Relaxed structures from a DFT study of Cu on Si's site at the Si core of the basal 30° Shockley partial in SiC (P63mc)

They can include metastable forms and reference structures, such as a clean host or a free molecule. Learned potentials proposed many of the starting structures, and made any amorphous part.

The defect in the dipole's cell (C448CuSi447, net moment 1 μB), relaxed in r2SCAN:
896
Lattice="19.1785 -20.1684 -0.681 18.2296 20.1684 0.7312 0 0 12.3107" pbc="T T T"
C 20.71 -0.309 0.024
Si 11.868 0.265 0.05
Si 17.145 0.311 0.04
Si 20.819 -2.197 0.145
C 15.394 -0.33 0.093
C 17.274 -17.957 0.18
Si 20.836 -17.332 0.188
C 20.888 -15.442 0.243
C 20.897 -5.352 0.247
Si 19.105 -4.728 0.234
C 19.053 -2.833 0.166
C 24.446 -2.79 0.202
Si 15.491 -2.219 0.198
Si 26.234 -2.15 0.239
C 15.556 -15.433 0.277
Si 19.115 -14.808 0.253
C 19.142 -12.913 0.287
C 24.502 -12.926 0.312
Si 15.586 -12.287 0.322
Si 20.926 -12.289 0.289
C 15.593 -10.403 0.324
C 20.932 -10.398 0.302
Si 17.369 -9.771 0.302
Si 22.714 -9.762 0.324
C 17.362 -7.879 0.286
C 22.706 -7.861 0.319
Si 15.582 -7.261 0.3
Si 20.918 -7.243 0.286
C 15.562 -5.376 0.275
Si 13.781 -4.757 0.314
Si 24.477 -4.693 0.286
C 13.741 -2.863 0.279
Si 10.249 -2.319 0.338
C 13.807 -12.903 0.362
C 10.257 -10.394 0.429
C 26.288 -10.403 0.383
Si 12.036 -9.776 0.376
Si 28.07 -9.768 0.449
C 12.033 -7.894 0.357
Si 10.253 -7.287 0.419
Si 26.285 -7.212 0.393
C 10.249 -5.415 0.423
C 26.281 -5.3 0.363
C 28.066 -7.856 0.473
Si 8.479 -4.786 0.496
Si 29.893 -4.702 0.533
C 8.486 -2.907 0.535
C 31.672 -5.351 0.587
C 29.939 -2.808 0.579
Si 4.998 -2.222 0.647
Si 8.667 0.247 0.591
C 3.22 -2.845 0.661
Si 31.755 -2.189 0.669
C 5.074 -0.328 0.745
C 31.909 -0.295 0.788
Si 3.326 0.312 0.772
Si 35.426 0.321 0.823
Si 30.185 0.36 0.869
C 3.426 2.203 0.868
Si 7.051 2.787 0.936
Si 33.746 2.847 0.949
C 8.847 2.114 0.989
C 30.225 2.25 1.005
C 7.09 4.685 0.994
Si 5.304 5.338 0.961
Si 7.112 7.861 1.039
Si 10.698 5.297 1.122
Si 32.021 5.376 1.064
C 10.69 7.212 1.123
Si 28.493 2.936 1.176
C 28.489 4.807 1.163
C 26.709 7.292 1.238
Si 12.472 7.853 1.206
Si 28.487 7.901 1.175
C 12.464 9.754 1.214
Si 24.926 10.398 1.23
C 24.928 12.279 1.224
Si 12.472 12.923 1.243
C 24.983 2.261 1.339
C 12.497 4.684 1.26
C 23.177 4.756 1.333
Si 16.077 5.35 1.331
Si 26.71 5.412 1.256
C 16.052 7.246 1.285
C 21.382 7.266 1.314
Si 17.827 7.877 1.307
Si 23.153 7.896 1.29
C 17.817 9.766 1.293
C 23.149 9.776 1.268
Si 14.248 10.39 1.26
Si 19.596 10.4 1.294
C 14.253 12.291 1.278
C 19.603 12.293 1.299
Si 17.827 12.915 1.306
Si 23.158 12.908 1.27
C 17.852 14.805 1.334
C 23.174 14.791 1.299
Si 16.08 15.439 1.331
Si 21.41 15.431 1.334
C 14.34 2.19 1.428
C 19.704 2.216 1.44
Si 12.524 2.786 1.357
Si 17.917 2.837 1.435
Si 23.215 2.868 1.39
C 17.864 4.727 1.364
Si 21.401 5.375 1.351
C 16.132 17.334 1.389
Si 17.923 17.964 1.409
C 23.348 -0.29 1.54
Si 19.806 0.321 1.547
Si 25.094 0.374 1.529
C 18.006 19.859 1.486
C 18.058 -0.321 1.583
Si 14.452 0.298 1.606
C 19.933 -17.959 1.712
Si 18.169 -17.328 1.729
C 16.393 -2.846 1.736
C 21.731 -2.82 1.704
Si 18.15 -2.21 1.693
Si 23.504 -2.174 1.707
C 12.662 -0.352 1.698
C 18.217 -15.439 1.786
Si 16.449 -14.804 1.817
Si 21.793 -14.815 1.792
C 21.819 -12.916 1.825
Si 18.253 -12.289 1.831
Si 23.607 -12.293 1.849
C 18.26 -10.401 1.839
Si 20.039 -9.767 1.838
C 14.694 -7.881 1.848
C 20.03 -7.871 1.826
Si 18.248 -7.252 1.818
C 18.225 -5.364 1.784
C 23.581 -5.335 1.823
Si 16.441 -4.739 1.796
Si 21.782 -4.716 1.781
C 27.198 -2.726 1.838
Si 12.828 -2.235 1.81
C 16.472 -12.912 1.851
Si 12.923 -12.277 1.912
C 12.927 -10.399 1.906
C 23.61 -10.396 1.868
Si 14.702 -9.772 1.866
Si 25.393 -9.76 1.913
C 25.387 -7.848 1.92
Si 12.913 -7.267 1.884
Si 23.597 -7.23 1.862
C 12.894 -5.38 1.869
Si 11.113 -4.759 1.945
Si 27.186 -4.654 1.913
Si 9.364 -9.777 1.976
C 9.362 -7.9 1.963
Si 7.589 -7.277 2.023
Si 28.964 -7.223 2.03
C 7.597 -5.402 2.045
C 28.972 -5.317 2.043
C 11.067 -2.833 1.952
Si 5.838 -4.751 2.104
Si 32.578 -4.719 2.15
Si 7.665 -2.26 2.116
Si 29.042 -2.142 2.108
C 5.876 -2.857 2.161
C 32.628 -2.821 2.211
Si 2.348 -2.209 2.21
C 7.827 -0.368 2.194
Si 34.429 -2.2 2.253
C 2.421 -0.314 2.288
C 29.333 -0.299 2.32
C 34.522 -0.305 2.349
Si 0.669 0.319 2.308
Si 6.026 0.287 2.274
Si 32.763 0.33 2.377
C 6.126 2.174 2.442
Si 4.345 2.82 2.425
C 32.85 2.221 2.481
C 4.395 4.713 2.484
Cu 27.616 0.444 2.587
Si 9.781 2.727 2.62
Si 31.1 2.866 2.554
C 9.791 4.645 2.625
C 31.128 4.753 2.608
Si 8.001 5.309 2.558
C 8.008 7.222 2.583
C 27.589 2.416 2.702
Si 29.368 5.41 2.695
C 29.376 7.29 2.704
Si 9.792 7.85 2.652
C 9.787 9.755 2.678
Si 11.569 10.393 2.743
Si 25.84 2.913 2.848
C 25.814 4.797 2.811
Si 13.395 5.329 2.801
C 13.375 7.231 2.76
C 24.039 7.285 2.827
Si 15.154 7.867 2.812
Si 25.816 7.901 2.782
C 15.143 9.76 2.806
C 20.485 9.771 2.832
C 25.815 9.776 2.761
Si 16.925 10.395 2.829
Si 22.261 10.402 2.812
C 11.568 12.301 2.767
C 16.93 12.292 2.84
C 22.267 12.29 2.811
Si 15.151 12.917 2.826
Si 20.495 12.915 2.838
C 11.607 2.135 2.899
C 22.35 2.231 2.948
C 15.191 4.714 2.871
C 20.524 4.737 2.902
Si 18.744 5.362 2.896
Si 24.047 5.401 2.856
C 18.72 7.256 2.853
Si 20.492 7.886 2.85
C 15.176 14.81 2.855
C 20.516 14.802 2.867
Si 18.748 15.436 2.883
C 18.795 17.33 2.938
C 17.037 2.206 2.984
Si 15.239 2.824 2.955
Si 20.573 2.848 2.965
C 15.403 -0.335 3.137
C 20.695 -0.312 3.105
C 25.898 -0.268 3.073
Si 17.149 0.31 3.097
Si 22.443 0.334 3.067
C 19.048 -2.834 3.246
Si 20.812 -2.2 3.223
C 17.272 -17.956 3.258
Si 20.838 -17.332 3.264
C 20.889 -15.442 3.321
Si 19.115 -14.808 3.331
C 15.563 -5.376 3.349
C 20.895 -5.354 3.326
Si 19.104 -4.729 3.313
C 13.742 -2.867 3.335
C 24.432 -2.799 3.28
Si 15.491 -2.223 3.263
Si 26.218 -2.099 3.306
Si 11.793 0.254 3.298
C 15.554 -15.433 3.354
C 13.807 -12.903 3.439
C 19.142 -12.913 3.365
C 24.5 -12.923 3.389
Si 15.586 -12.287 3.398
Si 20.926 -12.289 3.366
C 15.593 -10.403 3.399
C 20.932 -10.398 3.379
Si 17.369 -9.772 3.378
Si 22.714 -9.763 3.401
C 12.033 -7.894 3.435
C 17.362 -7.879 3.362
C 22.705 -7.862 3.397
Si 15.583 -7.261 3.377
Si 20.918 -7.244 3.364
C 26.278 -5.303 3.44
Si 13.783 -4.759 3.386
Si 24.472 -4.693 3.364
C 10.257 -10.392 3.506
C 26.288 -10.403 3.461
Si 12.036 -9.776 3.452
Si 28.07 -9.767 3.526
Si 10.253 -7.288 3.487
Si 26.283 -7.212 3.47
C 10.248 -5.417 3.493
C 28.066 -7.855 3.551
Si 8.476 -4.792 3.585
Si 29.886 -4.691 3.614
C 8.474 -2.918 3.646
Si 10.229 -2.317 3.599
C 31.667 -5.345 3.665
C 3.22 -2.844 3.732
C 29.923 -2.79 3.672
Si 5 -2.222 3.716
Si 31.737 -2.18 3.754
C 5.083 -0.327 3.789
Si 3.33 0.312 3.829
Si 8.594 0.262 3.84
C 31.844 -0.287 3.903
Si 35.423 0.322 3.901
Si 30.071 0.365 3.934
C 3.429 2.202 3.943
Si 7.037 2.803 4.021
Si 33.742 2.847 4.026
Si 5.3 5.343 4.04
C 8.812 2.138 4.085
C 30.2 2.247 4.089
C 7.082 4.695 4.073
Si 32.02 5.376 4.141
Si 7.111 7.861 4.117
C 10.219 -0.507 4.161
Si 28.462 2.921 4.219
C 28.483 4.805 4.248
Si 10.7 5.297 4.196
C 10.69 7.212 4.199
C 12.503 4.688 4.331
Si 26.708 5.414 4.325
C 26.708 7.295 4.315
Si 12.473 7.853 4.283
Si 28.486 7.904 4.252
C 12.464 9.754 4.292
C 23.149 9.778 4.346
Si 14.247 10.391 4.338
Si 24.926 10.399 4.307
C 24.929 12.281 4.301
Si 12.469 12.927 4.32
Si 23.158 12.908 4.346
C 24.977 2.263 4.416
Si 12.537 2.796 4.428
C 17.863 4.725 4.443
C 23.175 4.757 4.411
Si 16.075 5.349 4.41
Si 21.4 5.375 4.429
C 16.051 7.246 4.363
C 21.381 7.267 4.392
Si 17.827 7.877 4.385
Si 23.151 7.898 4.367
C 17.817 9.766 4.371
Si 19.596 10.4 4.372
C 14.251 12.293 4.356
C 19.602 12.293 4.377
Si 17.826 12.916 4.384
C 17.851 14.805 4.412
C 23.174 14.792 4.372
Si 16.08 15.439 4.408
Si 21.41 15.431 4.409
Si 25.054 0.364 4.547
C 14.357 2.191 4.5
C 19.701 2.215 4.521
Si 17.914 2.835 4.515
Si 23.214 2.869 4.466
C 16.131 17.334 4.465
Si 17.922 17.964 4.486
C 23.316 -0.293 4.633
Si 19.795 0.32 4.629
C 18.003 19.859 4.564
C 18.039 -0.321 4.665
Si 14.538 0.297 4.668
C 19.935 -17.96 4.789
Si 18.17 -17.329 4.805
C 16.382 -2.843 4.816
C 21.723 -2.824 4.783
Si 18.142 -2.21 4.772
Si 23.492 -2.175 4.778
C 12.848 -0.367 4.755
C 18.217 -15.439 4.864
Si 16.448 -14.804 4.894
Si 21.79 -14.81 4.871
C 16.471 -12.911 4.928
C 21.818 -12.913 4.903
Si 18.252 -12.289 4.909
Si 23.606 -12.293 4.927
C 18.259 -10.401 4.917
C 23.61 -10.396 4.947
Si 14.707 -9.777 4.944
Si 20.038 -9.767 4.916
C 14.705 -7.894 4.926
C 20.029 -7.872 4.905
Si 18.246 -7.252 4.896
Si 23.596 -7.232 4.94
C 12.928 -5.419 4.946
C 18.221 -5.364 4.863
C 23.578 -5.339 4.902
Si 16.436 -4.738 4.874
Si 21.78 -4.718 4.859
C 27.188 -2.73 4.909
Si 12.874 -2.262 4.884
Si 12.924 -12.274 4.989
C 12.929 -10.397 4.984
Si 25.393 -9.76 4.991
C 9.365 -7.892 5.042
C 25.387 -7.848 4.999
Si 12.93 -7.287 4.962
Si 11.154 -4.839 5.019
Si 27.182 -4.655 4.985
C 11.167 -3.009 5.021
Si 9.366 -9.773 5.054
Si 7.588 -7.279 5.102
Si 28.963 -7.223 5.107
C 7.59 -5.406 5.125
C 28.97 -5.318 5.121
Si 5.828 -4.757 5.182
Si 32.58 -4.72 5.225
C 5.843 -2.87 5.24
Si 7.602 -2.252 5.198
Si 29.012 -2.143 5.204
C 32.632 -2.824 5.284
Si 2.355 -2.209 5.287
Si 34.43 -2.199 5.328
C 7.615 -0.358 5.294
C 2.439 -0.313 5.363
C 34.523 -0.304 5.422
Si 0.676 0.318 5.383
Si 5.929 0.303 5.365
Si 32.766 0.333 5.443
C 29.149 -0.255 5.476
C 6.102 2.188 5.522
Si 4.334 2.832 5.505
C 32.847 2.223 5.557
Si 31.094 2.864 5.622
C 4.389 4.721 5.562
Si 8.003 5.31 5.634
Si 9.8 2.74 5.687
C 9.797 4.653 5.702
C 31.127 4.752 5.684
C 8.008 7.222 5.661
Si 9.793 7.849 5.729
C 27.584 2.372 5.782
Si 29.372 5.42 5.763
C 13.373 7.229 5.839
C 29.378 7.296 5.78
C 9.787 9.755 5.755
C 25.816 9.779 5.839
Si 11.569 10.394 5.821
C 11.568 12.302 5.845
C 10.244 -0.516 5.901
Si 25.83 2.928 5.912
C 25.819 4.798 5.888
Si 13.393 5.326 5.882
Si 24.049 5.401 5.932
C 18.72 7.256 5.931
C 24.041 7.285 5.904
Si 15.153 7.866 5.89
Si 20.493 7.885 5.928
Si 25.817 7.904 5.859
C 15.143 9.759 5.883
C 20.485 9.771 5.91
Si 16.924 10.395 5.906
Si 22.262 10.403 5.89
C 16.93 12.292 5.918
C 22.268 12.292 5.889
Si 15.151 12.916 5.904
Si 20.495 12.916 5.916
C 15.176 14.809 5.932
C 20.518 14.803 5.944
C 11.638 2.154 5.958
C 22.352 2.231 6.03
Si 15.235 2.823 6.037
Si 20.574 2.848 6.045
C 15.189 4.713 5.952
C 20.525 4.737 5.981
Si 18.744 5.362 5.974
Si 18.75 15.437 5.96
C 18.798 17.331 6.015
C 25.931 -0.284 6.084
Si 22.436 0.335 6.147
Si 27.576 0.552 6.124
C 17.035 2.206 6.067
C 15.396 -0.33 6.25
C 20.693 -0.312 6.19
Si 11.869 0.265 6.205
Si 17.146 0.311 6.197
C 17.271 -17.956 6.334
Si 20.837 -17.332 6.343
C 19.047 -2.835 6.323
Si 20.811 -2.2 6.301
C 15.554 -15.433 6.432
C 20.888 -15.441 6.398
Si 19.115 -14.808 6.408
C 19.142 -12.912 6.442
Si 20.926 -12.289 6.444
C 17.362 -7.879 6.442
Si 20.917 -7.244 6.443
C 15.562 -5.376 6.43
C 20.894 -5.354 6.405
Si 19.103 -4.729 6.39
Si 24.469 -4.697 6.44
C 13.742 -2.863 6.434
C 24.425 -2.802 6.354
Si 15.491 -2.219 6.354
Si 26.2 -2.136 6.365
C 13.806 -12.903 6.517
C 24.502 -12.926 6.467
Si 15.586 -12.287 6.477
C 15.593 -10.403 6.479
C 20.932 -10.398 6.458
C 26.288 -10.403 6.539
Si 12.037 -9.775 6.531
Si 17.369 -9.771 6.457
Si 22.714 -9.763 6.479
C 12.033 -7.893 6.513
C 22.705 -7.862 6.476
Si 15.582 -7.261 6.456
Si 26.283 -7.211 6.548
C 26.278 -5.3 6.518
Si 13.781 -4.756 6.469
Si 10.25 -2.319 6.493
C 10.257 -10.393 6.584
Si 28.07 -9.768 6.604
C 28.066 -7.855 6.628
Si 10.253 -7.287 6.574
C 10.249 -5.415 6.578
C 31.671 -5.348 6.742
Si 8.479 -4.786 6.651
Si 29.892 -4.696 6.687
C 8.486 -2.907 6.69
C 29.936 -2.797 6.74
Si 8.667 0.247 6.746
C 3.22 -2.845 6.816
Si 4.998 -2.222 6.802
Si 31.751 -2.19 6.826
C 5.074 -0.328 6.9
Si 3.326 0.312 6.926
C 31.879 -0.295 6.967
Si 30.141 0.347 7.026
Si 35.422 0.322 6.975
C 3.426 2.203 7.023
C 8.848 2.114 7.144
Si 7.051 2.787 7.091
Si 33.742 2.847 7.1
C 7.09 4.685 7.149
Si 5.304 5.338 7.116
C 30.203 2.244 7.165
Si 32.019 5.376 7.217
Si 7.112 7.861 7.194
Si 28.48 2.97 7.293
C 28.49 4.826 7.321
Si 10.698 5.297 7.277
C 10.69 7.212 7.278
Si 28.488 7.903 7.33
C 12.497 4.684 7.415
Si 26.71 5.42 7.402
C 16.052 7.246 7.441
C 26.708 7.297 7.392
Si 12.472 7.853 7.361
Si 23.153 7.897 7.445
C 12.464 9.754 7.369
C 17.817 9.766 7.448
C 23.149 9.776 7.424
Si 14.248 10.391 7.415
Si 19.596 10.399 7.449
Si 24.926 10.398 7.386
C 14.252 12.292 7.433
C 24.928 12.279 7.38
Si 12.471 12.925 7.398
Si 23.158 12.908 7.426
C 24.998 2.253 7.493
Si 12.524 2.786 7.512
Si 23.222 2.866 7.544
C 17.865 4.726 7.521
C 23.182 4.753 7.489
Si 16.077 5.35 7.487
Si 21.403 5.373 7.507
C 21.383 7.265 7.47
Si 17.827 7.877 7.463
C 19.603 12.293 7.454
Si 17.827 12.916 7.461
C 17.852 14.805 7.489
C 23.174 14.791 7.455
Si 16.08 15.439 7.485
Si 21.41 15.431 7.489
C 16.131 17.335 7.541
Si 25.072 0.355 7.625
C 14.34 2.19 7.583
C 19.705 2.216 7.6
Si 17.917 2.837 7.593
Si 17.922 17.964 7.562
C 18.003 19.86 7.639
C 18.058 -0.322 7.745
C 23.343 -0.297 7.711
Si 19.805 0.321 7.712
Si 14.452 0.298 7.762
C 19.933 -17.959 7.866
Si 18.17 -17.327 7.882
C 18.217 -15.438 7.94
Si 21.793 -14.814 7.948
C 18.225 -5.364 7.941
Si 21.78 -4.718 7.937
C 16.393 -2.846 7.894
C 21.728 -2.823 7.862
Si 18.149 -2.21 7.851
Si 23.499 -2.183 7.859
C 12.662 -0.352 7.853
Si 16.449 -14.803 7.97
C 16.472 -12.911 8.006
C 21.819 -12.916 7.981
Si 18.253 -12.289 7.986
Si 23.607 -12.293 8.004
C 18.26 -10.401 7.994
C 23.61 -10.396 8.024
Si 14.702 -9.772 8.022
Si 20.039 -9.767 7.994
C 14.694 -7.881 8.004
C 20.03 -7.871 7.983
Si 12.913 -7.267 8.04
Si 18.247 -7.252 7.975
Si 23.597 -7.231 8.019
C 12.894 -5.38 8.025
C 23.58 -5.335 7.981
Si 16.441 -4.739 7.952
C 27.205 -2.72 7.98
Si 12.828 -2.235 7.966
Si 12.924 -12.276 8.068
C 12.927 -10.399 8.061
Si 9.364 -9.777 8.132
Si 25.393 -9.76 8.069
C 9.362 -7.9 8.119
C 25.387 -7.848 8.076
Si 11.113 -4.759 8.1
Si 27.189 -4.655 8.06
C 11.067 -2.833 8.107
Si 7.589 -7.277 8.179
Si 28.965 -7.224 8.184
C 7.597 -5.402 8.201
C 28.974 -5.318 8.198
Si 5.838 -4.751 8.259
Si 32.581 -4.722 8.303
C 5.876 -2.857 8.316
Si 7.665 -2.26 8.271
Si 29.053 -2.161 8.281
C 7.827 -0.368 8.35
C 32.633 -2.825 8.364
Si 2.348 -2.209 8.365
Si 34.434 -2.201 8.407
C 2.421 -0.314 8.441
Si 6.026 0.287 8.43
C 34.527 -0.305 8.502
Si 0.67 0.319 8.46
Si 32.771 0.331 8.528
Si 27.644 0.548 8.5
C 29.285 -0.293 8.578
C 6.126 2.174 8.597
C 32.851 2.221 8.634
Si 4.345 2.82 8.58
C 4.395 4.713 8.639
Si 31.101 2.865 8.702
Si 8.001 5.309 8.713
C 8.008 7.222 8.739
Si 9.781 2.727 8.775
C 9.791 4.645 8.78
C 31.128 4.751 8.763
Si 29.372 5.415 8.85
Si 9.792 7.85 8.807
C 9.787 9.755 8.833
C 27.626 2.366 8.867
C 13.375 7.231 8.916
C 29.377 7.292 8.862
Si 25.818 7.901 8.938
C 25.815 9.775 8.917
Si 11.569 10.393 8.898
C 11.569 12.301 8.922
Si 25.857 2.92 8.994
C 15.19 4.714 9.027
C 25.83 4.79 8.964
Si 13.395 5.329 8.956
Si 24.055 5.396 9.01
C 18.721 7.255 9.009
C 24.044 7.281 8.982
Si 15.154 7.866 8.967
Si 20.494 7.884 9.006
C 15.143 9.759 8.961
C 20.485 9.77 8.987
Si 16.925 10.395 8.984
Si 22.262 10.402 8.968
C 16.931 12.292 8.995
C 22.267 12.29 8.967
Si 15.152 12.916 8.981
Si 20.495 12.915 8.994
C 15.178 14.808 9.009
C 20.516 14.801 9.022
Si 18.749 15.436 9.037
C 11.607 2.135 9.054
C 17.036 2.206 9.14
C 22.361 2.23 9.106
Si 15.238 2.824 9.111
Si 20.578 2.847 9.123
C 20.528 4.736 9.059
Si 18.745 5.361 9.052
C 18.795 17.33 9.092
C 26.072 -0.245 9.189
Si 22.46 0.337 9.232
C 15.402 -0.334 9.294
C 20.71 -0.31 9.272
Si 17.148 0.311 9.255
C 17.275 -17.956 9.41
Si 20.838 -17.333 9.419
C 19.052 -2.833 9.404
C 24.451 -2.787 9.429
Si 15.491 -2.223 9.419
Si 20.818 -2.199 9.382
C 15.557 -15.432 9.508
C 20.889 -15.442 9.476
Si 19.115 -14.808 9.486
C 19.142 -12.913 9.52
C 24.5 -12.923 9.545
Si 20.926 -12.289 9.521
C 20.932 -10.398 9.535
Si 17.369 -9.771 9.534
C 17.362 -7.879 9.518
Si 15.582 -7.261 9.533
Si 20.918 -7.243 9.521
C 15.562 -5.376 9.505
C 20.896 -5.352 9.484
Si 13.782 -4.759 9.542
Si 19.104 -4.728 9.469
Si 24.479 -4.69 9.516
C 13.742 -2.868 9.491
Si 26.239 -2.123 9.45
Si 11.792 0.254 9.453
C 13.808 -12.902 9.594
Si 15.587 -12.287 9.553
C 15.593 -10.403 9.554
C 26.288 -10.403 9.617
Si 12.036 -9.776 9.608
Si 22.714 -9.763 9.557
C 12.033 -7.894 9.59
C 22.705 -7.861 9.554
Si 10.252 -7.288 9.642
Si 26.285 -7.212 9.624
C 10.247 -5.417 9.648
C 26.282 -5.299 9.592
C 10.257 -10.392 9.663
Si 28.07 -9.769 9.681
C 28.066 -7.856 9.705
Si 8.476 -4.792 9.74
C 31.673 -5.352 9.82
Si 29.894 -4.705 9.769
C 8.474 -2.918 9.801
C 29.94 -2.808 9.827
Si 10.229 -2.317 9.754
C 3.22 -2.844 9.887
Si 4.999 -2.222 9.872
Si 31.756 -2.19 9.91
C 5.083 -0.327 9.944
Si 3.33 0.312 9.984
Si 8.594 0.262 9.996
C 31.88 -0.295 10.059
Si 35.432 0.322 10.052
Si 30.138 0.356 10.108
C 3.429 2.202 10.098
C 8.812 2.138 10.24
Si 7.036 2.803 10.176
Si 33.747 2.849 10.178
C 7.082 4.695 10.228
Si 5.3 5.343 10.195
C 10.218 -0.507 10.316
C 30.222 2.24 10.25
Si 32.023 5.378 10.294
Si 7.111 7.86 10.272
Si 28.497 2.924 10.381
C 28.488 4.793 10.407
Si 10.7 5.297 10.352
C 10.69 7.212 10.354
Si 12.473 7.853 10.438
Si 28.488 7.903 10.41
C 12.464 9.753 10.447
C 12.503 4.688 10.486
Si 26.713 5.41 10.484
C 16.051 7.245 10.518
C 21.385 7.265 10.548
C 26.711 7.29 10.471
Si 17.827 7.876 10.54
Si 23.155 7.895 10.523
C 17.817 9.765 10.526
C 23.15 9.775 10.502
Si 14.248 10.39 10.493
Si 19.596 10.399 10.527
Si 24.927 10.398 10.463
C 14.253 12.291 10.511
C 19.603 12.292 10.532
C 24.929 12.28 10.456
Si 12.472 12.922 10.476
Si 17.827 12.915 10.539
Si 23.158 12.908 10.501
C 23.174 14.792 10.527
C 25.01 2.266 10.569
Si 12.537 2.796 10.584
Si 23.226 2.868 10.622
C 17.863 4.725 10.598
C 23.185 4.753 10.566
Si 16.075 5.348 10.565
Si 21.405 5.373 10.584
C 17.853 14.805 10.567
Si 16.081 15.438 10.563
Si 21.41 15.431 10.564
C 16.134 17.333 10.619
Si 17.924 17.964 10.64
Si 25.142 0.386 10.698
C 14.356 2.191 10.655
C 19.702 2.216 10.675
Si 17.914 2.835 10.67
C 18.009 19.859 10.717
C 18.042 -0.319 10.821
C 23.397 -0.288 10.785
Si 14.536 0.297 10.824
Si 19.798 0.321 10.786
C 19.936 -17.96 10.944
C 21.741 -2.816 10.938
Si 18.143 -2.208 10.928
Si 23.517 -2.177 10.937
C 12.847 -0.367 10.91
Si 18.171 -17.329 10.961
C 18.218 -15.439 11.019
Si 16.449 -14.804 11.05
Si 21.79 -14.811 11.026
C 18.222 -5.363 11.018
Si 16.436 -4.737 11.03
Si 21.786 -4.714 11.014
C 16.383 -2.842 10.971
Si 12.873 -2.262 11.039
C 16.472 -12.911 11.084
C 21.818 -12.913 11.059
Si 12.925 -12.276 11.145
Si 18.253 -12.289 11.064
Si 23.606 -12.293 11.082
C 12.928 -10.398 11.139
C 18.26 -10.401 11.072
C 23.61 -10.396 11.102
Si 14.707 -9.777 11.099
Si 20.039 -9.767 11.071
Si 25.394 -9.76 11.146
C 14.705 -7.894 11.081
C 20.029 -7.871 11.06
Si 12.93 -7.287 11.118
Si 18.246 -7.252 11.052
Si 23.598 -7.229 11.096
C 12.927 -5.42 11.102
C 23.584 -5.332 11.056
Si 27.188 -4.662 11.141
C 27.2 -2.73 11.066
Si 9.365 -9.773 11.21
C 9.364 -7.893 11.197
C 25.388 -7.847 11.153
Si 11.153 -4.839 11.175
C 11.167 -3.009 11.177
Si 7.588 -7.279 11.258
Si 28.964 -7.228 11.262
C 7.59 -5.406 11.281
C 28.973 -5.324 11.276
Si 5.828 -4.757 11.337
Si 32.583 -4.725 11.382
C 5.843 -2.87 11.396
C 32.64 -2.829 11.441
Si 7.602 -2.252 11.353
Si 2.355 -2.209 11.443
Si 29.033 -2.171 11.353
C 7.614 -0.358 11.45
Si 34.438 -2.201 11.484
C 2.44 -0.313 11.519
Si 0.678 0.318 11.539
Si 5.929 0.303 11.521
C 29.195 -0.275 11.605
C 34.544 -0.306 11.575
Si 32.799 0.334 11.596
C 6.101 2.188 11.677
C 32.861 2.224 11.71
Si 4.334 2.832 11.66
C 4.389 4.721 11.717
Si 9.8 2.74 11.842
Si 31.113 2.871 11.783
C 31.133 4.755 11.838
Si 8.003 5.31 11.79
C 8.008 7.222 11.816
C 9.797 4.653 11.857
Si 29.375 5.414 11.924
C 29.378 7.291 11.936
Si 9.793 7.849 11.885
C 9.787 9.755 11.91
C 27.609 2.331 11.954
C 25.829 4.786 12.046
Si 13.393 5.326 12.037
C 13.373 7.229 11.994
Si 15.153 7.865 12.045
Si 25.819 7.901 12.016
C 15.143 9.759 12.039
C 25.816 9.776 11.994
Si 11.569 10.392 11.976
Si 22.262 10.403 12.045
C 11.569 12.3 12
C 22.268 12.292 12.044
C 10.244 -0.516 12.056
Si 27.662 0.531 12.13
C 11.637 2.154 12.114
Si 25.835 2.918 12.091
C 15.189 4.713 12.107
C 20.527 4.736 12.134
Si 18.745 5.361 12.128
Si 24.053 5.396 12.09
C 18.721 7.256 12.086
C 24.044 7.281 12.061
Si 20.493 7.885 12.083
C 20.485 9.771 12.064
Si 16.925 10.394 12.062
C 16.931 12.291 12.073
Si 15.153 12.915 12.059
Si 20.495 12.915 12.071
C 15.179 14.807 12.087
C 20.518 14.803 12.1
Si 18.75 15.437 12.115
C 17.034 2.206 12.221
C 22.358 2.231 12.178
Si 15.235 2.823 12.191
Si 20.577 2.848 12.197
C 18.798 17.331 12.171
C 26.044 -0.264 12.314
Si 22.463 0.338 12.299
